Relaxed crystal structures

Pd6Hg2B (Fm-3m), relaxed in r2SCAN:
{"group": "Fm-3m", "cell": {"a": 8.19}, "sites": [["Pd", "24e", 0.2541, 0, 0], ["Hg", "8c", 0.25, 0.25, 0.25], ["B", "4a", 0, 0, 0]]}

Ca3Pd3Hg (Cmcm), relaxed in r2SCAN:
{"group": "Cmcm", "cell": {"a": 4.386, "b": 10.459, "c": 14.014}, "sites": [["Ca", "4c", 0, 0.0244, 0.25], ["Ca", "8f", 0, 0.302, 0.1036], ["Pd", "4c", 0, 0.7396, 0.25], ["Pd", "8f", 0, 0.4066, 0.5947], ["Hg", "4a", 0, 0, 0]]}

Cs2Pd2Hg (R-3m), relaxed in r2SCAN:
{"group": "R-3m", "cell": {"a": 4.75, "c": 32.963}, "sites": [["Cs", "6c", 0, 0, 0.4214], ["Pd", "6c", 0, 0, 0.3258], ["Hg", "3a", 0, 0, 0]]}

Cs2Pd2Hg (Immm), relaxed in r2SCAN:
{"group": "Immm", "cell": {"a": 11.321, "b": 5.663, "c": 4.795}, "sites": [["Hg", "2a", 0, 0, 0], ["Cs", "4f", 0.2021, 0.5, 0], ["Pd", "4h", 0, 0.2526, 0.5]]}

Pd13Hg3 (Amm2), relaxed in r2SCAN:
{"group": "Amm2", "cell": {"a": 7.984, "b": 7.953, "c": 7.982}, "sites": [["Pd", "2a", 0, 0, 0], ["Pd", "2a", 0, 0, 0.489], ["Pd", "2b", 0.5, 0, 0.4909], ["Pd", "4c", 0.2477, 0, 0.2497], ["Pd", "4d", 0, 0.2454, 0.2449], ["Pd", "4e", 0.5, 0.2465, 0.7504], ["Pd", "8f", 0.248, 0.2508, 0.4947], ["Hg", "2b", 0.5, 0, 0.0115], ["Hg", "4c", 0.2434, 0, 0.7395]]}

Pd13Hg3 (I4/mmm), relaxed in r2SCAN:
{"group": "I4/mmm", "cell": {"a": 5.621, "c": 16.014}, "sites": [["Pd", "2a", 0, 0, 0], ["Pd", "4c", 0, 0.5, 0], ["Pd", "4e", 0, 0, 0.2519], ["Pd", "16m", 0.2468, 0.2468, 0.1235], ["Hg", "2b", 0, 0, 0.5], ["Hg", "4d", 0, 0.5, 0.25]]}

MgPd5Hg2 (I4/mmm), relaxed in r2SCAN:
{"group": "I4/mmm", "cell": {"a": 5.964, "c": 7.338}, "sites": [["Mg", "2a", 0, 0, 0], ["Pd", "2b", 0, 0, 0.5], ["Pd", "8f", 0.25, 0.25, 0.25], ["Hg", "4c", 0, 0.5, 0]]}

MgPd5Hg2 (Cmmm), relaxed in r2SCAN:
{"group": "Cmmm", "cell": {"a": 8.339, "b": 7.455, "c": 4.193}, "sites": [["Mg", "2a", 0, 0, 0], ["Pd", "2b", 0.5, 0, 0], ["Pd", "4e", 0.25, 0.25, 0], ["Pd", "4j", 0, 0.2326, 0.5], ["Hg", "4h", 0.2649, 0, 0.5]]}
